Relaxed crystal structures

BaSr3Sb2O (I4mm), relaxed in r2SCAN+rVV10:
{"group": "I4mm", "cell": {"a": 5, "c": 17.686}, "sites": [["Ba", "2a", 0, 0, 0], ["Sr", "2a", 0, 0, 0.3366], ["Sr", "4b", 0, 0.5, 0.1767], ["Sb", "2a", 0, 0, 0.5397], ["Sb", "2a", 0, 0, 0.8085], ["O", "2a", 0, 0, 0.1905]]}

Sr2(O2)F2 (C2/m), relaxed in r2SCAN+rVV10:
{"group": "C2/m", "cell": {"a": 6.766, "b": 4.168, "c": 6.641, "beta": 97.17}, "sites": [["Sr", "4i", 0.2983, 0, 0.2455], ["F", "4i", 0.6595, 0, 0.3727], ["O", "4i", 0.9339, 0, 0.0824]]}
